Relaxed surfaces of TaPt3 (I4/mmm)

Miller indices refer to the conventional cell with roughly a = 3.9 Å, c = 8.1 Å. A slab's termination, or an adsorbate's site, needn't be the most stable one. Unless it was free, the lattice is the bulk crystal's, which may come from another functional.

A (114) slab (42 Pt and 14 Ta atoms), relaxed in r2SCAN:
56
Lattice="5.5679 0 0 0 13.7373 0 0 0 26.3114" pbc="T T F"
Pt 2.784 13.718 7.548
Ta 0 0.262 7.68
Pt 1.426 2.415 8.314
Pt 4.142 2.415 8.314
Pt 1.363 9.419 8.443
Pt 4.205 9.419 8.443
Pt 0 11.706 8.63
Pt 2.784 4.642 9.015
Ta 2.784 11.558 9.086
Ta 0 4.63 9.246
Pt 1.401 6.926 9.86
Pt 4.167 6.926 9.86
Pt 1.384 0.049 9.964
Pt 4.184 0.049 9.964
Pt 0 2.365 10.733
Ta 2.784 2.457 10.673
Pt 2.784 9.136 10.727
Ta 0 9.209 10.679
Pt 1.396 4.675 11.544
Pt 4.172 4.675 11.544
Pt 1.395 11.521 11.515
Pt 4.172 11.521 11.515
Pt 2.784 0.105 12.342
Pt 0 6.978 12.33
Ta 2.784 6.992 12.323
Ta 0 0.076 12.358
Pt 1.402 2.405 13.156
Pt 4.165 2.405 13.156
Pt 1.386 9.273 13.156
Pt 4.182 9.273 13.156
Ta 0 4.733 13.953
Pt 2.784 4.704 13.97
Pt 0 11.568 13.981
Ta 2.784 11.555 13.988
Pt 1.396 0.134 14.768
Pt 4.172 0.134 14.768
Pt 1.395 7.025 14.796
Pt 4.172 7.025 14.796
Pt 0 2.444 15.579
Ta 2.784 2.352 15.639
Ta 0 9.337 15.632
Pt 2.784 9.41 15.585
Pt 1.384 4.76 16.348
Pt 4.184 4.76 16.348
Pt 1.401 11.621 16.452
Pt 4.167 11.621 16.452
Ta 0 0.179 17.065
Ta 2.784 6.988 17.225
Pt 2.784 0.167 17.297
Pt 0 6.84 17.681
Pt 1.363 9.127 17.868
Pt 4.205 9.127 17.868
Pt 1.426 2.394 17.997
Pt 4.142 2.394 17.997
Ta 0 4.547 18.632
Pt 2.784 4.828 18.763
